Relaxed structures: amorphous In62Zn22Sn16 oxide

A learned potential made each cell by melting and quenching, and DFT then relaxed it at 0 K.

A cell of the glass, with its volume free (In26O62Sn7Zn9), relaxed in r2SCAN+rVV10:
104
Lattice="10.9718 0 0 0 10.9718 0 0 0 10.9718" pbc="T T T"
O 7.437 10.326 0.055
O 4.4 9.295 0.249
In 1.864 6.84 0.322
In 10.169 4.662 0.442
Sn 7.08 5.592 0.362
O 3.891 1.284 0.678
O 10.209 0.853 0.754
In 2.277 2.587 0.77
Sn 8.135 1.136 0.909
O 6.5 7.62 0.949
O 9.689 8.442 0.864
In 0.137 9.979 1.13
O 3.693 6.553 1.336
O 6.374 1.821 1.528
O 1.834 0.132 1.575
O 0.548 3.369 1.616
O 8.755 5.735 1.59
Zn 5.054 0.409 1.798
O 8.797 2.874 1.821
O 0.646 6.054 1.836
In 7.805 9.088 1.751
O 6.077 4.733 1.876
Sn 4.69 8.199 2.012
O 3.055 3.59 2.577
O 5.877 9.8 2.602
O 8.546 10.951 2.608
In 10.016 7.115 2.665
In 10.432 1.971 2.792
In 4.358 5.276 2.935
In 7.179 3.395 3.046
O 2.994 8.808 3.015
O 0.212 9.524 3.196
In 1.176 4.63 3.346
Sn 2.095 10.587 3.521
O 3.967 0.578 3.619
O 5.323 7.103 3.641
O 8.43 8.125 3.597
O 1.261 1.421 4.008
O 10.468 3.655 4.21
O 2.689 5.87 4.222
In 9.469 10.043 4.32
In 3.453 2.413 4.394
Zn 7.109 6.715 4.381
In 5.9 10.89 4.411
O 7.643 4.841 4.519
O 0.15 6.823 4.502
O 6.58 2.008 4.565
In 2.032 7.806 4.602
O 4.635 4.184 4.811
O 9.781 1.153 4.979
O 1.936 3.608 5.261
O 1.806 9.754 5.393
O 7.667 10.421 5.418
Sn 0.305 2.408 5.699
Zn 8.986 4.494 5.848
Zn 8.093 1.385 5.9
O 4.917 9.923 5.923
Sn 3.144 5.067 6.132
O 9.954 9.256 6.236
In 5.896 3.361 6.328
O 6.944 7.313 6.35
Zn 10.567 7.388 6.26
O 3.163 7.169 6.41
Zn 5.112 8.044 6.375
O 4.051 2.034 6.515
O 10.082 3.312 6.999
In 7.959 9.048 6.972
O 9.667 5.968 7.124
O 1.06 1.34 7.247
In 0.712 10.217 7.234
O 6.863 1.696 7.339
O 7.474 4.287 7.338
O 4.703 4.862 7.373
In 5.175 0.295 7.483
O 2.001 4.422 7.709
O 0.753 8.011 7.825
In 7.733 6.155 8.159
In 2.74 2.363 8.34
In 0.043 4.839 8.321
Sn 2.767 8.06 8.254
O 4.727 8.37 8.284
O 2.49 10.025 8.434
O 6.733 10.042 8.373
O 8.467 8.043 8.831
O 10.176 10.461 8.937
Zn 7.606 3.221 8.971
O 4.342 1.074 9.152
Zn 8.221 10.826 9.241
In 4.462 5.161 9.413
O 2.94 6.582 9.542
In 10.627 1.476 9.638
In 10.389 8.17 9.648
O 6.166 6.485 9.659
O 8.428 1.718 9.886
O 10.902 3.478 9.854
In 6.018 8.667 9.921
O 1.685 1.351 10.007
O 8.487 4.999 9.96
O 3.296 3.585 10.126
O 6.094 3.892 10.148
O 0.124 6.199 10.065
In 2.965 10.684 10.454
Zn 5.07 2.366 10.6
O 1.284 8.818 10.726

A cell of the glass, with its volume free (In26O60Sn6Zn9), relaxed in r2SCAN+rVV10:
101
Lattice="10.923 0 0 0 10.923 0 0 0 10.923" pbc="T T T"
O 4.683 3.997 0.235
O 8.079 4.128 0.29
In 4.819 8.442 0.345
O 6.786 7.571 0.593
Zn 1.649 4.12 0.671
Sn 1.641 9.741 0.741
O 10.726 4.932 0.797
Zn 4.13 2.149 0.976
Zn 7.678 5.885 1.024
In 10.62 7.08 1.225
In 7.18 0.08 1.419
In 9.857 3.006 1.365
O 2.744 5.592 1.404
O 9.262 0.982 1.534
O 6.187 1.875 1.543
O 2.941 8.508 1.581
O 10.839 9.222 1.7
O 1.01 2.74 1.817
Zn 4.742 5.11 1.85
O 5.427 9.838 1.854
O 2.454 0.135 2.135
O 4.877 7.069 2.187
O 6.423 4.496 2.686
In 6.693 8.053 2.713
O 3.782 2.546 2.807
O 8.439 6.7 2.827
Sn 2.902 6.985 2.916
O 7.976 9.76 2.926
O 0.791 6.653 3.035
In 9.992 10.38 3.232
Sn 1.973 1.803 3.267
O 9.662 3.666 3.367
In 3.986 10.107 3.377
In 5.783 2.622 3.525
O 3.843 5.502 3.898
O 0.258 1.037 4.103
In 0.39 4.891 4.109
In 7.908 4.945 4.052
Zn 9.568 7.417 4.311
O 2.965 8.517 4.305
O 5.403 0.553 4.402
O 5.986 8.613 4.584
O 1.751 3.379 4.685
O 10.649 8.922 4.705
Zn 6.991 10.383 4.829
O 2.802 0.68 4.939
In 9.444 2.161 4.875
O 7.486 2.969 4.919
O 8.813 0.186 5.064
O 9.677 5.565 5.169
Sn 3.24 4.553 5.445
O 4.739 3.164 5.473
O 1.595 6.024 5.64
In 1.46 8.4 5.689
O 6.912 5.602 5.865
O 8.555 7.842 5.958
Sn 4.415 1.16 6.168
Sn 6.545 7.748 6.324
In 1.238 1.117 6.356
O 10.64 2.484 6.556
In 9.263 9.844 6.719
In 6.571 3.596 6.817
O 7.017 9.73 6.843
O 4.786 7.175 7.018
O 0.603 10.132 6.977
O 6.128 1.543 7.119
In 8.826 5.967 7.065
O 3.282 4.769 7.389
O 4.063 10.467 7.411
O 2.934 1.911 7.51
O 1.975 7.888 7.725
In 1.52 5.782 7.791
O 8.383 4.046 7.983
Zn 9.479 2.45 8.083
O 8.84 0.63 8.256
O 10.492 5.892 8.284
O 7.242 6.89 8.251
In 4.005 8.58 8.315
O 9.477 8.797 8.532
In 6.743 0.048 8.557
Zn 5.476 6.051 8.611
O 5.634 4.11 8.669
In 0.543 8.935 8.874
In 3.577 0.614 9.22
In 3.584 3.664 9.186
O 5.804 9.187 9.394
O 1.913 4.847 9.704
O 5.584 1.284 9.84
O 4.179 6.985 9.794
In 7.852 8.241 9.797
In 9.663 4.825 9.868
O 10.041 2.618 10.051
O 3.155 9.722 10.144
O 0.641 10.651 10.139
In 9.672 0.518 10.296
O 2.874 2.104 10.433
In 6.438 3.099 10.526
O 7.931 10.312 10.528
Zn 2.518 6.518 10.632
O 1.074 7.841 10.63
O 9.116 6.768 10.727

A cell of the glass, with its volume free (In24O59Sn7Zn9), relaxed in r2SCAN+rVV10:
99
Lattice="10.8847 0 0 0 10.8847 0 0 0 10.8847" pbc="T T T"
O 6.968 0 -0.001
O 4.545 2.302 0.245
Sn 3.935 6.757 0.207
In 9.941 7.764 0.283
In 6.803 5.808 0.645
O 4.181 10.334 0.585
O 1.731 0.613 0.69
O 5.665 7.756 0.657
O 9.43 0.953 0.832
In 0.878 4.719 0.771
O 7.122 3.801 0.901
O 8.415 8.856 1.042
O 0.486 9.123 1.098
Zn 8.746 2.817 1.262
O 4.476 5.152 1.351
Zn 3.385 1.165 1.578
O 2.885 7.96 1.583
O 0.12 6.574 1.691
In 7.824 10.58 2.025
In 0.195 0.181 2.103
In 5.825 2.96 2.229
O 10.09 3.875 2.219
In 4.707 9.021 2.232
O 7.672 6.339 2.511
O 1.731 4.625 2.666
Sn 1.22 7.978 2.821
O 7.355 1.664 2.876
O 3.882 2.666 2.943
In 9.531 5.903 3.063
O 1.268 1.639 3.191
O 6.401 9.616 3.204
In 3.697 4.9 3.289
O 3.871 10.882 3.296
O 4.627 7.131 3.475
O 9.367 10.788 3.485
O 1.162 9.793 3.605
Sn 0.512 3.402 3.782
O 5.927 4.424 3.804
Zn 6.425 6.411 3.938
O 10.301 7.725 4.046
Sn 3.008 1.436 4.441
O 2.054 7.031 4.469
Zn 5.366 10.425 4.642
Zn 10.431 9.648 4.682
In 8.249 1.16 4.801
O 10.352 5.019 4.784
O 10.087 2.351 5.064
O 2.067 3.183 5.075
O 3.915 5.126 5.396
Sn 3.942 7.305 5.369
O 4.827 1.679 5.516
In 5.579 3.675 5.721
O 4.152 9.265 5.724
In 0.284 6.895 5.805
O 6.178 7.184 5.754
Zn 9.177 3.931 5.922
O 7.002 10.591 5.88
O 2.098 0.533 6.002
O 7.565 2.744 6.064
O 9.968 10.515 6.324
In 0.294 1.323 6.595
In 7.503 8.659 6.575
In 2.491 4.249 6.818
O 9.325 7.635 6.978
O 1.308 8.46 6.978
Zn 5.763 0.759 7.061
O 6.434 4.806 7.274
O 0.999 5.642 7.303
O 3.633 6.871 7.325
In 2.887 9.935 7.263
O 0.933 3.009 7.557
O 9.224 4.474 7.772
O 3.981 3.515 8.017
In 5.563 6.51 7.966
In 10.538 9.356 8.034
O 4.419 0.054 8.237
In 7.42 3.415 8.334
O 6.41 8.363 8.335
O 6.845 1.434 8.642
Zn 9.414 6.331 8.62
In 1.873 6.988 8.604
O 10.309 1.319 8.717
O 1.5 10.372 8.917
Sn 10.575 3.51 9.031
O 8.793 9.823 9.113
O 0.003 7.71 9.339
O 3.232 8.11 9.73
Sn 8.596 0.81 9.798
Zn 1.192 1.204 9.807
O 8.738 2.893 9.937
O 5.238 5.627 9.853
In 5.173 0.642 10.026
In 3.75 3.871 10.013
O 10.431 5.162 10.119
O 8.172 6.763 10.159
In 7.176 8.732 10.225
O 1.347 3.084 10.289
O 2.438 5.573 10.331
In 2.259 9.573 10.843

A cell of the glass, with its volume free (In24O59Sn7Zn9), relaxed in r2SCAN+rVV10:
99
Lattice="10.8061 0 0 0 10.8061 0 0 0 10.8061" pbc="T T T"
O 2.945 0.485 0.03
In 7.617 3.796 0.087
O 10.175 7.46 0.393
Zn 2.36 2.322 0.511
O 0.489 2.68 0.519
Sn 5.489 7.091 0.54
O 9.469 4.736 0.567
Zn 4.949 1.347 0.746
O 10.071 10.134 0.696
Zn 3.061 9.43 0.881
O 6.755 5.598 0.982
O 8.759 2.129 1.233
O 3.854 5.764 1.26
O 6.451 0.16 1.429
O 6.317 2.853 1.466
In 8.72 6.463 1.661
Zn 1.927 6.041 1.809
In 0.192 8.759 1.926
O 3.73 2.354 2.046
In 4.904 4.21 2.07
O 2.172 8.03 2.12
In 10.17 3.481 2.267
O 5.237 7.799 2.442
O 8.185 8.34 2.411
O 3.92 10.264 2.49
Sn 7.477 1.54 2.647
In 6.457 9.418 2.843
O 1.021 4.639 2.973
O 8.465 4.791 2.978
O 10.294 7.065 3.103
O 1.233 1.639 3.195
Sn 3.112 0.999 3.44
In 3.656 8.482 3.716
O 8.057 10.668 3.745
O 9.099 2.341 3.827
O 0.057 9.651 3.857
O 5.517 4.6 4.068
O 6.195 1.703 4.23
In 9.046 8.551 4.35
In 10.484 0.818 4.389
Zn 1.691 3.344 4.431
Sn 7.482 5.227 4.61
In 0.34 5.992 4.611
O 3.443 2.412 4.867
O 7.412 7.163 4.854
O 5.386 9.408 4.92
O 2.819 10.397 4.921
O 2.409 7.394 5.012
Zn 7.272 0.46 5.499
Sn 5.273 3.049 5.469
O 0.228 2.541 5.586
O 1.568 4.787 5.721
O 9.337 5.123 5.661
Zn 9.168 3.144 5.818
O 10.47 7.675 5.845
In 1.304 9.066 5.763
O 6.977 4.027 6.183
O 8.125 9.5 6.196
O 0.217 10.761 6.313
In 6.4 8.218 6.413
In 3.011 5.849 6.537
In 4.193 10.619 6.552
O 8.522 1.472 6.708
O 5.579 1.503 6.854
O 4.779 6.853 6.86
O 4.345 4.08 7.08
In 1.001 1.952 7.349
In 9.315 6.691 7.266
O 2.652 9.291 7.478
In 9.475 10.283 7.641
O 7.369 6.837 7.745
O 2.936 1.152 7.772
In 5.989 5.327 7.927
O 5.422 9.445 7.922
In 7.367 1.885 8.383
O 2.306 6.554 8.433
In 4.297 2.517 8.629
In 3.909 7.97 8.615
O 10.016 8.413 8.597
O 1.384 3.44 8.679
O 10.316 5.712 8.751
O 0.175 0.622 8.854
O 6.458 3.662 9.09
In 2.011 10.503 9.149
O 8.194 0.021 9.283
O 9.11 2.863 9.415
O 4.867 6.235 9.563
Sn 0.644 7.19 9.605
O 5.637 1.168 9.663
Sn 10.787 4.113 9.888
In 6.239 9.99 9.896
Zn 3.173 5.203 10.046
O 1.815 8.703 10.186
O 3.729 3.394 10.383
Zn 8.962 8.855 10.448
O 4.521 8.76 10.547
In 9.855 1.116 10.577
O 7.114 8.248 10.621
O 1.341 5.558 10.756
